Relaxed structures from a DFT study of the aqueous equilibrium [Fe(CN)(H2O)5]⁺ + CN⁻ ⇌ [Fe(CN)2(H2O)4] + H2O; ligand, in any protonation state: cyanide

They can include metastable forms and fragments. Learned potentials proposed many of the starting structures.

A dissolved species (2 C, 1 Fe, 8 H, 2 N and 4 O atoms, quintet), relaxed in B3LYP-D4 in a continuum of water:
17
pbc="F F F"
Fe -0.088 0.018 0.015
C 0.333 2.102 -0.26
N 0.565 3.24 -0.413
C -0.514 -2.064 0.294
N -0.744 -3.203 0.445
O 2.071 -0.454 -0.251
O -2.243 0.489 0.266
O -0.459 -0.201 -2.176
O 0.246 0.244 2.2
H 0.027 0.423 -2.74
H 2.392 -1.255 0.193
H -2.555 1.295 -0.177
H 0.848 0.956 2.47
H 0.55 -0.547 2.674
H 2.695 0.247 -0.003
H -2.863 -0.209 -0.002
H -0.262 -1.081 -2.536

A dissolved species (2 C, 1 Fe, 6 H, 2 N and 3 O atoms, quintet), relaxed in B3LYP-D4 in a continuum of water:
14
pbc="F F F"
Fe -0.088 -0.168 -0.037
C -1.725 -0.519 -1.281
N -2.644 -0.7 -1.983
C 0.922 -1.666 0.995
N 1.501 -2.498 1.581
O 1.379 -0.156 -1.711
O -1.334 0.393 1.716
O 0.561 1.813 0.153
H 0.996 -0.185 -2.603
H 2.035 -0.872 -1.689
H -2.289 0.46 1.55
H -1.246 -0.184 2.491
H 0.495 2.241 1.023
H 1.436 2.04 -0.205

A dissolved species (2 C, 1 Fe, 4 H, 2 N and 2 O atoms, quintet), relaxed in B3LYP-D4 in a continuum of water:
11
pbc="F F F"
Fe -0.142 -0.408 -0.212
C -2.088 -0.602 -0.844
N -3.198 -0.698 -1.199
C 1.259 -1.896 -0.44
N 2.064 -2.734 -0.561
O -0.16 0.144 1.787
O 0.64 1.328 -1.032
H 0.119 2.149 -1.001
H 0.686 0.267 2.25
H -0.737 0.871 2.077
H 1.556 1.579 -0.826

A dissolved species (2 C, 1 Fe, 8 H, 2 N and 4 O atoms, quintet), relaxed in B3LYP-D4 in a continuum of water:
17
pbc="F F F"
Fe 0.001 0.001 0
C 0.458 2.082 -0.233
N 0.706 3.22 -0.36
C -0.456 -2.081 0.233
N -0.704 -3.218 0.36
O 2.142 -0.511 -0.368
O -2.142 0.51 0.368
O -0.347 -0.17 -2.188
O 0.346 0.17 2.188
H 0.137 0.459 -2.747
H 2.445 -1.33 0.055
H -2.446 1.333 -0.046
H -0.136 -0.464 2.744
H 0.172 1.042 2.58
H 2.778 0.171 -0.097
H -2.775 -0.171 0.087
H -0.179 -1.044 -2.577

A dissolved species (2 C, 1 Fe, 8 H, 2 N and 4 O atoms, quintet), relaxed in B3LYP-D4 in a continuum of water:
17
pbc="F F F"
Fe -0.072 0.061 0.041
C 1.854 1.31 -2.282
N 1.157 0.864 -1.449
C -1.325 -0.746 1.565
N -2.012 -1.194 2.4
O 0.954 -1.876 -0.234
O 1.441 0.699 1.541
O -1.016 2.045 0.233
O -1.525 -0.5 -1.53
H 2.346 0.779 1.199
H 1.325 -2.044 -1.116
H -2.079 -1.274 -1.339
H -0.467 2.802 -0.029
H -1.37 2.272 1.108
H 0.44 -2.67 -0.014
H 1.509 0.127 2.322
H -1.16 -0.655 -2.416

A dissolved species (2 C, 1 Fe, 8 H, 2 N and 4 O atoms, quintet), relaxed in B3LYP-D4 in a continuum of water:
17
pbc="F F F"
Fe -0.287 -0.054 0.19
C -3.375 0.114 -0.797
N -2.254 0.062 -0.451
C -0.523 -0.969 2.096
N -0.654 -1.48 3.143
O 1.927 0.026 0.368
O 0.26 0.971 -1.771
O -0.227 1.993 1.009
O 0.121 -1.958 -0.867
H 2.235 0.587 1.099
H 2.321 -0.845 0.535
H 1.004 0.553 -2.233
H -0.474 0.949 -2.406
H 0.224 2.66 0.467
H 0.124 2.105 1.907
H -0.296 -2.746 -0.483
H -0.126 -1.969 -1.806

A dissolved species (2 C, 1 Fe, 8 H, 2 N and 4 O atoms, singlet), relaxed in B3LYP-D4 in a continuum of water:
17
pbc="F F F"
Fe -0.228 0.009 0.122
C -1.59 1.271 -0.352
N -2.416 2.048 -0.66
C -1.321 -0.78 1.489
N -1.976 -1.277 2.328
O -0.835 -1.369 -1.265
O 1.035 0.714 -1.373
O 0.639 1.312 1.451
O 1.37 -1.254 0.566
H -1.772 -1.61 -1.187
H -0.739 -1.026 -2.168
H 1.963 0.785 -1.093
H 0.805 1.593 -1.713
H 1.556 1.052 1.64
H 0.7 2.22 1.111
H 1.623 -1.816 -0.185
H 1.186 -1.874 1.29

A dissolved species (2 C, 1 Fe, 8 H, 2 N and 4 O atoms, singlet), relaxed in B3LYP-D4 in a continuum of water:
17
pbc="F F F"
Fe 0.23 0.183 -0.156
C 0.176 1.812 -1.171
N 0.124 2.81 -1.788
C 2.127 0.003 -0.385
N 3.288 -0.123 -0.516
O -1.833 0.211 0.109
O 0.149 -1.528 1.025
O 0.455 1.207 1.61
O -0.155 -0.964 -1.816
H -2.114 0.039 1.023
H -2.253 1.053 -0.129
H -0.561 -2.141 0.772
H 0.96 -2.061 1.008
H 0.293 0.615 2.364
H -0.187 1.928 1.712
H -1.077 -1.27 -1.808
H 0.38 -1.773 -1.853

A dissolved species (2 C, 1 Fe, 8 H, 2 N and 4 O atoms, singlet), relaxed in B3LYP-D4 in a continuum of water:
17
pbc="F F F"
Fe 0.288 0.112 0.121
C 0.933 0.551 1.876
N 1.309 0.817 2.956
C 1.959 0.576 -0.702
N 2.974 0.853 -1.224
O -0.569 -0.33 -1.722
O 0.849 -1.854 0.309
O -1.549 -0.495 0.884
O -0.465 2.002 -0.148
H -1.015 -1.193 -1.748
H 0.064 -0.352 -2.458
H 0.076 -2.412 0.496
H 1.231 -2.215 -0.507
H -2.31 -0.145 0.391
H -1.704 -0.233 1.806
H -1.05 2.022 -0.924
H -1.021 2.295 0.593

A dissolved species with 12 outer waters (2 C, 1 Fe, 32 H, 2 N and 16 O atoms, quintet), relaxed in B3LYP-D4 in a continuum of water:
53
pbc="F F F"
Fe 0.205 -1.153 -0.653
C 0.889 0.879 -0.82
N 1.164 2.012 -0.941
C -0.456 -3.21 -0.494
N -0.765 -4.34 -0.461
O 2.231 -1.836 -0.113
O -1.871 -0.568 -0.966
O 0.495 -1.401 -2.821
O -0.024 -0.983 1.651
H 0.173 -0.656 -3.386
H 2.115 -2.454 0.645
H -2.049 0.348 -1.312
H 0.493 -0.23 2.032
H 0.412 -1.796 1.996
H 2.758 -1.088 0.272
H -2.326 -0.581 -0.094
H 0.097 -2.224 -3.187
O -0.561 -3.858 -3.609
H -1.432 -3.806 -4.033
H -0.747 -4.153 -2.699
O -0.394 3.059 -3.046
H 0.279 2.902 -2.346
H -0.211 3.936 -3.415
O -2.623 -0.289 1.68
H -1.714 -0.634 1.861
H -3.224 -0.76 2.276
O 3.587 0.177 1.148
H 2.866 0.572 1.695
H 3.84 0.879 0.529
O 0.853 5.831 2.089
H 1.574 5.907 2.734
H 0.114 6.312 2.495
O 0.35 -5.666 1.812
H -0.337 -5.888 2.46
H -0.141 -5.357 1.017
O 1.443 1.098 2.64
H 1.515 1.176 3.603
H 1.012 1.934 2.325
O -2.451 2.469 1.082
H -1.528 2.748 1.284
H -2.514 1.538 1.384
O -2.564 1.961 -1.638
H -2.517 2.257 -0.696
H -1.864 2.457 -2.111
O 1.527 -3.215 2.217
H 2.121 -3.23 2.983
H 1.132 -4.121 2.158
O 0.208 3.217 1.494
H 0.575 3.024 0.605
H 0.448 4.151 1.703
O -0.413 0.644 -4.416
H -1.343 0.48 -4.633
H -0.409 1.529 -3.983

A dissolved species with 12 outer waters (2 C, 1 Fe, 30 H, 2 N and 15 O atoms, quintet), relaxed in B3LYP-D4 in a continuum of water:
50
pbc="F F F"
Fe 0.377 -0.376 -1.102
C -1.031 -0.153 -2.64
N -1.809 0.142 -3.465
C 1.326 -2.014 -0.214
N 1.882 -2.849 0.39
O 2.061 -0.144 -2.577
O -1.235 -0.547 0.338
O 0.918 1.43 -0.292
H 1.745 0.128 -3.474
H 2.659 -0.926 -2.714
H -1.924 0.164 0.31
H -0.963 -0.633 1.285
H 0.789 1.565 0.686
H 1.829 1.739 -0.531
O -4.519 -0.104 2.107
H -4.074 0.486 1.448
H -5.329 0.362 2.362
O -3.122 1.402 0.319
H -3.402 1.633 -0.599
H -2.657 2.188 0.698
O 1.156 -2.901 3.205
H 1.946 -2.76 3.75
H 1.493 -2.971 2.286
O 1 0.603 -5.003
H 0.061 0.582 -4.744
H 1.171 1.53 -5.235
O 3.339 1.956 -1.374
H 3.056 1.175 -1.909
H 4.104 1.649 -0.863
O 3.781 -2.198 -3.013
H 3.988 -2.781 -2.241
H 3.447 -2.797 -3.698
O -0.464 -0.681 2.95
H -1.298 -0.769 3.477
H 0.097 -1.473 3.127
O -1.663 3.387 1.51
H -2.106 3.783 2.275
H -0.926 2.851 1.886
O 0.413 1.763 2.315
H 0.144 0.868 2.658
H 1.118 2.084 2.897
O -2.887 -0.794 4.19
H -3.502 -0.503 3.469
H -2.983 -0.128 4.888
O -3.891 1.831 -2.305
H -3.232 1.303 -2.804
H -3.772 2.739 -2.622
O 4.298 -3.796 -0.82
H 5.071 -3.501 -0.315
H 3.523 -3.542 -0.27
